Relaxed structures from a DFT study of the Σ3 (111)[1-10] symmetric tilt grain boundary in CsCl-type RuAl

They can include metastable forms and reference structures, such as a clean host or a free molecule. Learned potentials proposed many of the starting structures, and made any amorphous part.

One form of the boundary (RuAl), relaxed in r2SCAN:
{"group": "P6_3/mmc", "cell": {"a": 4.219, "c": 24.968}, "sites": [["Al", "2c", "1/3", "2/3", 0.25], ["Al", "4e", 0, 0, 0.0996], ["Al", "4f", "1/3", "2/3", 0.0352], ["Al", "4f", "1/3", "2/3", 0.6716], ["Ru", "2a", 0, 0, 0], ["Ru", "4e", 0, 0, 0.2036], ["Ru", "4f", "1/3", "2/3", 0.1456], ["Ru", "4f", "1/3", "2/3", 0.5703]]}

One form of the boundary (74 Al and 74 Ru atoms), relaxed in r2SCAN:
148
Lattice="6.328 3.6535 0 -2.1093 10.9604 0 0 0 26.1152" pbc="T T T"
Ru 1.056 4.267 0.058
Ru 5.279 4.263 0.054
Ru -1.056 7.914 0.09
Ru 3.162 7.919 0.072
Ru 1.052 11.561 0.083
Al 3.174 3.042 0.871
Al 1.055 6.696 0.904
Al 5.273 6.707 0.87
Al -1.059 10.35 0.916
Al 3.159 10.348 0.9
Ru 1.06 1.836 1.791
Ru 3.174 5.478 1.79
Ru 1.038 9.123 1.833
Ru 5.266 9.149 1.819
Ru 3.171 12.772 1.823
Al 1.049 4.278 2.636
Al 5.284 4.251 2.633
Al -1.048 7.92 2.702
Al 3.163 7.904 2.666
Al 1.044 11.571 2.676
Ru 3.149 3.073 3.442
Ru 5.291 6.67 3.441
Ru 1.111 6.662 3.542
Ru 3.125 10.327 3.521
Ru -1.061 10.418 3.547
Al 5.253 9.033 4.317
Al 3.066 12.817 4.318
Al 1.08 1.833 4.355
Al 3.183 5.498 4.353
Al 1.127 9.176 4.354
Al 3.155 3.06 5.73
Ru 5.369 4.224 5.73
Ru 1.07 4.363 5.73
Al 5.281 6.682 5.73
Ru 0.152 7.191 5.73
Ru 3.112 7.895 5.73
Ru -1.08 9.316 5.73
Ru 4.031 10.848 5.73
Ru 1.012 11.534 5.73
Al 1.08 1.833 7.105
Al 3.183 5.498 7.107
Al 5.253 9.033 7.143
Al 1.127 9.176 7.106
Al 3.066 12.817 7.142
Ru 1.111 6.662 7.918
Ru 3.125 10.327 7.939
Ru -1.061 10.418 7.913
Ru 3.149 3.073 8.018
Ru 5.291 6.67 8.019
Al 1.049 4.278 8.824
Al 5.284 4.251 8.827
Al -1.048 7.92 8.758
Al 3.163 7.904 8.794
Al 1.044 11.571 8.784
Ru 1.038 9.123 9.627
Ru 5.266 9.149 9.641
Ru 3.171 12.772 9.637
Ru 1.06 1.836 9.669
Ru 3.174 5.478 9.67
Al -1.059 10.35 10.544
Al 3.174 3.042 10.589
Al 1.055 6.696 10.556
Al 5.273 6.707 10.59
Al 3.159 10.348 10.56
Ru 1.056 4.267 11.402
Ru 5.279 4.263 11.406
Ru -1.056 7.914 11.37
Ru 3.162 7.919 11.388
Ru 1.052 11.561 11.377
Al 1.053 9.128 12.246
Al 3.16 12.784 12.248
Al 1.059 1.829 12.27
Al -1.055 5.48 12.259
Al 3.165 5.486 12.271
Ru 3.167 3.052 13.14
Ru 1.057 6.695 13.129
Ru 5.275 6.699 13.147
Ru 3.163 10.347 13.116
Ru -1.06 10.351 13.111
Al -1.054 7.907 13.927
Al 1.044 11.572 13.928
Al 1.06 4.266 13.957
Al 5.278 4.264 13.974
Al 3.163 7.918 13.962
Ru 1.045 9.136 14.847
Ru 3.159 12.777 14.848
Ru 1.048 1.842 14.881
Ru -1.047 5.465 14.877
Ru 3.181 5.491 14.89
Al 3.175 3.043 15.733
Al 1.055 6.709 15.724
Al 3.169 10.336 15.694
Al -1.065 10.363 15.691
Al 5.267 6.694 15.759
Ru -1.072 7.943 16.498
Ru 1.07 11.541 16.499
Ru 5.279 4.196 16.605
Ru 1.093 4.287 16.578
Ru 3.108 7.951 16.6
Al 1.153 1.797 17.376
Al 3.091 5.438 17.412
Al -1.034 5.581 17.374
Al 1.036 9.115 17.411
Al 3.138 12.78 17.413
Ru 3.207 3.079 18.788
Ru 0.188 3.766 18.788
Ru 5.298 5.298 18.788
Ru 1.107 6.719 18.788
Ru 4.066 7.423 18.788
Al -1.062 7.932 18.788
Ru 3.149 10.251 18.788
Ru -1.151 10.39 18.788
Al 1.064 11.553 18.788
Al 1.153 1.797 20.199
Al 3.091 5.438 20.164
Al -1.034 5.581 20.201
Al 1.036 9.115 20.164
Al 3.138 12.78 20.163
Ru 5.279 4.196 20.97
Ru 1.093 4.287 20.997
Ru 3.108 7.951 20.975
Ru -1.072 7.943 21.077
Ru 1.07 11.541 21.076
Al 3.175 3.043 21.842
Al 5.267 6.694 21.816
Al 1.055 6.709 21.851
Al 3.169 10.336 21.882
Al -1.065 10.363 21.884
Ru 1.048 1.842 22.694
Ru -1.047 5.465 22.698
Ru 3.181 5.491 22.685
Ru 1.045 9.136 22.728
Ru 3.159 12.777 22.727
Al 1.06 4.266 23.618
Al 5.278 4.264 23.602
Al -1.054 7.907 23.648
Al 3.163 7.918 23.613
Al 1.044 11.572 23.647
Ru 3.167 3.052 24.435
Ru 1.057 6.695 24.446
Ru 5.275 6.699 24.428
Ru 3.163 10.347 24.46
Ru -1.06 10.351 24.464
Al 1.059 1.829 25.306
Al -1.055 5.48 25.316
Al 3.165 5.486 25.304
Al 1.053 9.128 25.329
Al 3.16 12.784 25.327

One form of the boundary (60 Al and 60 Ru atoms), relaxed in r2SCAN:
120
Lattice="8.4373 0 0 0 7.3069 0 0 0 26.4461" pbc="T T T"
Ru 4.216 3.608 0.808
Ru 8.435 3.62 0.838
Ru 2.109 7.262 0.82
Ru 6.329 7.271 0.826
Al 2.11 2.383 1.724
Al 6.321 2.401 1.714
Al 4.218 6.036 1.713
Al 0.002 6.056 1.724
Ru 0.011 1.193 2.522
Ru 4.211 1.157 2.523
Ru 2.117 4.813 2.523
Ru 6.315 4.845 2.521
Al 4.202 3.593 3.336
Al 2.125 7.246 3.344
Al 8.421 3.62 3.406
Al 6.341 7.273 3.4
Ru 6.277 2.468 4.38
Ru 0.048 6.12 4.384
Ru 2.173 2.261 4.606
Ru 4.152 5.915 4.605
Al 4.354 1.055 4.873
Al 8.332 1.262 4.914
Al 1.972 4.708 4.872
Al 6.428 4.916 4.915
Al 2.107 0.017 6.235
Ru 8.354 3.646 6.201
Al 4.22 3.671 6.232
Ru 6.405 7.3 6.201
Ru 4.219 1.26 7.19
Ru 2.106 4.913 7.188
Ru 0.004 1.25 7.279
Ru 6.324 4.904 7.283
Al 6.327 2.43 7.984
Al 2.125 2.507 7.988
Al 0.002 6.085 7.985
Al 4.2 6.16 7.987
Ru 6.327 0.029 8.815
Ru 2.091 0.062 8.799
Ru 0.001 3.685 8.816
Ru 4.238 3.714 8.795
Al 0 1.255 9.82
Al 4.213 1.27 9.773
Al 2.116 4.923 9.77
Al 6.329 4.91 9.824
Ru 2.103 2.491 10.579
Ru 6.334 2.47 10.578
Ru 4.223 6.145 10.578
Ru 8.435 6.123 10.579
Al 2.109 0.045 11.438
Al 4.221 3.699 11.428
Al 6.328 0.04 11.468
Al 8.436 3.693 11.476
Ru 0.004 1.251 12.343
Ru 4.214 1.267 12.329
Ru 2.114 4.914 12.322
Ru 6.326 4.91 12.349
Al 2.107 2.476 13.163
Al 6.332 2.478 13.158
Al 0.003 6.122 13.165
Al 4.216 6.14 13.157
Ru 2.109 0.035 14.049
Ru 6.329 0.045 14.043
Ru 4.221 3.699 14.031
Ru 0.003 3.687 14.061
Al 4.219 1.271 14.936
Al 8.435 1.251 14.947
Al 2.116 4.906 14.937
Al 6.327 4.924 14.947
Ru 2.123 2.462 15.744
Ru 6.321 2.494 15.746
Ru 4.226 6.15 15.746
Ru 8.427 6.114 15.745
Al 2.096 0.034 16.623
Al 6.312 0.061 16.567
Al 0.016 3.687 16.629
Al 4.235 3.714 16.559
Ru 8.389 1.187 17.607
Ru 2.16 4.839 17.603
Ru 4.286 1.392 17.828
Ru 6.264 5.046 17.829
Al 2.009 2.391 18.138
Al 6.465 2.599 18.095
Al 0.105 6.045 18.137
Al 4.083 6.252 18.096
Ru 2.032 0.007 19.424
Ru 0.084 3.661 19.424
Al 4.217 3.636 19.455
Al 6.331 7.289 19.458
Ru 6.332 2.394 20.411
Ru 4.218 6.047 20.413
Ru 2.113 2.403 20.506
Ru 8.433 6.057 20.502
Al 4.238 1.147 21.21
Al 8.435 1.222 21.208
Al 6.312 4.8 21.211
Al 2.11 4.877 21.207
Ru 4.2 3.593 22.018
Ru 8.436 3.622 22.039
Ru 6.347 7.245 22.022
Ru 2.11 7.278 22.038
Al 2.108 2.397 23.047
Al 6.322 2.384 22.993
Al 4.224 6.037 22.996
Al 0 6.051 23.043
Ru 0.002 1.184 23.802
Ru 4.214 1.162 23.801
Ru 2.103 4.837 23.801
Ru 6.334 4.816 23.802
Al 0.001 3.614 24.699
Al 4.216 3.607 24.651
Al 2.109 7.267 24.691
Al 6.328 7.262 24.661
Ru 6.324 2.393 25.545
Ru 2.111 2.396 25.572
Ru 4.224 6.04 25.552
Ru 8.433 6.056 25.566
Al 4.221 1.167 26.38
Al 8.434 1.185 26.388
Al 2.105 4.829 26.381
Al 6.33 4.831 26.386

One form of the boundary (30 Al and 30 Ru atoms), relaxed in r2SCAN:
60
Lattice="6.328 -3.6535 0 2.1093 3.6535 0 0 0 26.4646" pbc="T T T"
Ru 1.12 0.565 0.476
Ru 5.335 0.567 0.458
Al 3.237 -0.657 1.293
Al 7.437 -0.647 1.295
Ru 5.346 -1.875 2.187
Ru 3.216 1.791 2.167
Al 1.12 0.565 3.091
Al 5.334 0.568 3.06
Ru 7.455 -0.657 3.884
Ru 3.219 -0.647 3.865
Al 3.223 1.786 4.705
Al 5.349 -1.877 4.758
Ru 5.322 0.574 5.717
Ru 1.175 0.532 5.913
Al 3.316 -0.703 6.234
Al 7.373 -0.61 6.267
Ru 5.3 -1.842 7.553
Al 3.122 1.854 7.615
Ru 3.125 -0.58 8.564
Ru 7.31 -0.563 8.632
Al 1.011 0.639 9.362
Al 5.209 0.653 9.351
Ru 5.211 -1.784 10.16
Ru 3.088 1.877 10.17
Al 3.096 -0.564 11.145
Al 7.321 -0.567 11.176
Ru 5.215 0.649 11.936
Ru 0.983 0.656 11.953
Al 5.207 -1.782 12.819
Al 3.101 1.869 12.811
Ru 3.102 -0.567 13.691
Ru 7.317 -0.565 13.709
Al 1 0.647 14.527
Al 5.2 0.657 14.526
Ru 5.222 -1.791 15.4
Ru 3.091 1.875 15.419
Al 3.103 -0.568 16.292
Al 7.317 -0.565 16.324
Ru 5.218 0.647 17.098
Ru 0.983 0.657 17.116
Al 5.215 -1.786 17.937
Al 3.088 1.877 17.99
Ru 3.115 -0.574 18.949
Ru 7.262 -0.532 19.145
Al 1.064 0.61 19.5
Al 5.121 0.703 19.466
Al 5.315 -1.854 20.847
Ru 3.138 1.842 20.785
Ru 5.312 0.58 21.796
Ru 1.128 0.563 21.865
Al 3.229 -0.653 22.583
Al 7.427 -0.639 22.594
Ru 5.349 -1.877 23.402
Ru 3.227 1.784 23.392
Al 1.116 0.567 24.408
Al 5.341 0.564 24.378
Ru 7.454 -0.656 25.185
Ru 3.222 -0.649 25.169
Al 5.336 -1.869 26.043
Al 3.231 1.782 26.051

One form of the boundary (RuAl), relaxed in r2SCAN:
{"group": "P6_3/mmc", "cell": {"a": 4.219, "c": 24.478}, "sites": [["Al", "2a", 0, 0, 0], ["Al", "4e", 0, 0, 0.201], ["Al", "4f", "1/3", "2/3", 0.141], ["Al", "4f", "1/3", "2/3", 0.572], ["Ru", "2c", "1/3", "2/3", 0.25], ["Ru", "4e", 0, 0, 0.1039], ["Ru", "4f", "1/3", "2/3", 0.0358], ["Ru", "4f", "1/3", "2/3", 0.6839]]}

The boundary's supercell (56 Al and 56 Ru atoms), relaxed in r2SCAN:
112
Lattice="8.4373 0 0 4.2186 7.3069 0 0 0 24.9677" pbc="T T T"
Ru 4.221 3.652 0.411
Ru 8.44 3.652 0.411
Ru 6.33 7.306 0.412
Ru 10.549 7.306 0.412
Al 2.112 2.434 1.29
Al 6.33 2.434 1.288
Al 4.22 6.088 1.289
Al 8.44 6.088 1.289
Ru 4.221 1.217 2.171
Ru 8.439 1.217 2.17
Ru 6.33 4.87 2.168
Ru 10.549 4.87 2.17
Al 4.221 3.652 2.899
Al 8.44 3.652 2.897
Al 6.33 7.306 2.899
Al 10.549 7.306 2.901
Ru 6.331 2.436 4.048
Ru 4.222 6.088 4.046
Ru 2.11 2.435 4.052
Ru 8.438 6.086 4.05
Al 4.222 1.216 4.701
Al 8.438 1.214 4.7
Al 6.328 4.871 4.699
Al 10.55 4.872 4.701
Ru 2.111 0 5.495
Ru 6.328 -0.001 5.499
Ru 4.219 3.652 5.497
Ru 8.439 3.653 5.493
Al 2.109 2.436 6.656
Al 6.327 2.436 6.652
Al 4.219 6.089 6.65
Al 8.438 6.089 6.655
Ru 2.108 0 7.809
Ru 6.328 0.001 7.814
Ru 4.219 3.655 7.812
Ru 8.435 3.654 7.808
Al 4.215 1.219 8.607
Al 8.438 1.22 8.606
Al 6.328 4.873 8.605
Al 10.543 4.87 8.607
Ru 2.108 2.437 9.261
Ru 6.325 2.435 9.256
Ru 4.215 6.09 9.255
Ru 8.437 6.091 9.259
Al 2.106 0.002 10.407
Al 6.325 0.001 10.41
Al 4.217 3.654 10.408
Al 8.435 3.655 10.406
Ru 4.216 1.219 11.138
Ru 8.435 1.219 11.136
Ru 6.326 4.873 11.135
Ru 10.545 4.872 11.138
Al 2.107 2.436 12.018
Al 6.326 2.437 12.017
Al 4.217 6.09 12.017
Al 8.435 6.09 12.018
Ru 2.107 0.001 12.896
Ru 6.326 0.001 12.896
Ru 4.216 3.654 12.895
Ru 8.435 3.655 12.895
Al 4.216 1.219 13.773
Al 8.436 1.219 13.773
Al 6.326 4.872 13.771
Al 10.544 4.872 13.773
Ru 2.107 2.437 14.654
Ru 6.326 2.437 14.652
Ru 4.217 6.09 14.653
Ru 8.435 6.09 14.655
Al 2.107 0.001 15.385
Al 6.326 0.001 15.383
Al 4.216 3.655 15.381
Al 8.435 3.655 15.383
Ru 4.218 1.22 16.534
Ru 8.434 1.219 16.53
Ru 6.325 4.871 16.532
Ru 10.546 4.872 16.536
Al 2.106 2.435 17.185
Al 6.328 2.436 17.183
Al 4.218 6.093 17.184
Al 8.434 6.09 17.185
Ru 2.109 0.001 17.983
Ru 6.326 0 17.979
Ru 4.217 3.654 17.976
Ru 8.437 3.655 17.98
Al 4.218 1.218 19.138
Al 8.437 1.218 19.134
Al 6.329 4.871 19.136
Al 10.547 4.871 19.14
Ru 6.329 0 20.293
Ru 4.221 3.653 20.292
Ru 8.437 3.652 20.295
Ru 6.328 7.306 20.298
Al 2.113 2.437 21.091
Al 6.328 2.434 21.089
Al 4.218 6.086 21.09
Al 8.441 6.088 21.091
Ru 4.219 1.216 21.742
Ru 8.441 1.217 21.739
Ru 6.331 4.871 21.739
Ru 10.548 4.87 21.745
Al 4.221 3.652 22.89
Al 8.439 3.653 22.892
Al 6.331 7.306 22.894
Al 10.55 7.305 22.891
Ru 2.111 2.435 23.621
Ru 6.33 2.434 23.618
Ru 4.221 6.088 23.62
Ru 8.44 6.088 23.622
Al 4.221 1.217 24.502
Al 8.439 1.217 24.501
Al 6.33 4.87 24.501
Al 10.549 4.87 24.502

The cleaved cell (14 Al and 14 Ru atoms, net moment 2.5 μB), relaxed in r2SCAN:
28
Lattice="4.2186 0 0 2.1093 3.6535 0 0 0 37.9677" pbc="T T F"
Ru 2.105 0.006 7.319
Al 4.214 1.224 8.053
Ru 2.105 2.441 8.723
Al 2.105 0.006 9.798
Ru 4.214 1.224 10.583
Al 2.105 2.441 11.432
Ru 2.105 0.006 12.301
Al 4.214 1.224 13.203
Ru 2.105 2.441 14.062
Al 2.105 0.006 14.795
Ru 4.214 1.224 15.934
Al 2.105 2.441 16.591
Ru 2.105 0.006 17.393
Al 4.214 1.224 18.55
Ru 2.105 0.006 19.711
Al 2.105 2.441 20.497
Ru 4.214 1.224 21.169
Al 2.105 0.006 22.304
Ru 2.105 2.441 23.033
Al 4.214 1.224 23.903
Ru 2.105 0.006 24.796
Al 2.105 2.441 25.629
Ru 4.214 1.224 26.518
Al 2.105 0.006 27.388
Ru 2.105 2.441 28.204
Al 4.214 1.224 29.07
Ru 2.105 0.006 29.998
Al 2.105 2.441 30.649
